Relaxed point defects in Zn5S4Se (I-4)

Each is one defect in a periodic cell, named by the atoms that it adds and removes. Nearby atoms may have rearranged, and its site needn't be the most stable one. Unless it was free, the lattice is the bulk crystal's, which may come from another functional.

One Zn vacancy (S24Se6Zn29, net moment 1.3 μB), relaxed in r2SCAN+rVV10:
59
Lattice="8.5722 0 5.4216 -4.2861 -4.2861 8.1324 12.8582 -4.2861 -13.5539" pbc="T T T"
Se 17.149 -4.29 -9.505
Zn 12.809 -4.29 -8.111
Zn 9.506 -6.04 -8.027
S 11.211 -5.203 -6.757
S 19.732 -5.139 -6.777
S 14.562 -3.442 -6.785
Zn 10.383 -3.468 -5.522
Zn 8.613 -8.555 -5.382
Zn 15.331 -5.198 -5.446
Zn 5.17 -1.77 -5.368
S 10.34 -7.719 -4.137
S 13.672 -6.025 -4.127
Se 8.585 -4.288 -4.072
Se 17.15 -4.3 -4.059
S 12.007 -2.606 -4.072
Zn 6.053 -7.683 -2.762
Zn 14.609 -7.63 -2.803
Zn 12.883 -4.354 -2.77
Zn 9.519 -6.108 -2.724
Zn 4.285 -4.285 -2.71
Zn 7.687 -2.528 -2.655
S 7.737 -6.86 -1.376
S 16.296 -6.884 -1.357
S 11.171 -5.14 -1.367
S 14.544 -3.441 -1.361
S 9.427 -1.699 -1.355
S 5.966 -3.405 -1.346
Zn 6.805 -5.17 -0.063
Zn 15.393 -5.178 -0.064
Zn 1.766 -3.396 -0.058
Zn 10.346 -3.404 -0.06
Zn 11.972 -6.816 0.041
Zn 3.402 -6.819 0.06
Zn 5.142 -1.709 0.061
S 5.143 -5.994 1.363
S 13.712 -5.978 1.353
Se 8.575 -4.291 1.354
S 3.43 -2.597 1.364
S 12.002 -2.574 1.374
S 6.874 -0.85 1.362
Zn 2.489 -0.846 2.619
Zn 4.278 -4.293 2.719
Zn 9.463 -6.072 2.762
Zn -0.892 -2.516 2.779
Zn 7.68 -2.521 2.765
S 2.567 -5.131 4.093
S 11.164 -5.147 4.068
S 5.979 -3.441 4.068
S 0.852 -1.684 4.068
S 9.417 -1.697 4.068
Zn 6.813 -5.19 5.358
Zn 1.721 -3.375 5.407
Zn 5.17 -1.758 5.472
Se 8.569 -4.286 6.778
S 3.435 -2.588 6.778
Se -0.055 -4.186 6.859
Zn 4.281 -4.285 8.136
S 5.976 -3.433 9.494
Zn 6.822 -5.139 10.833
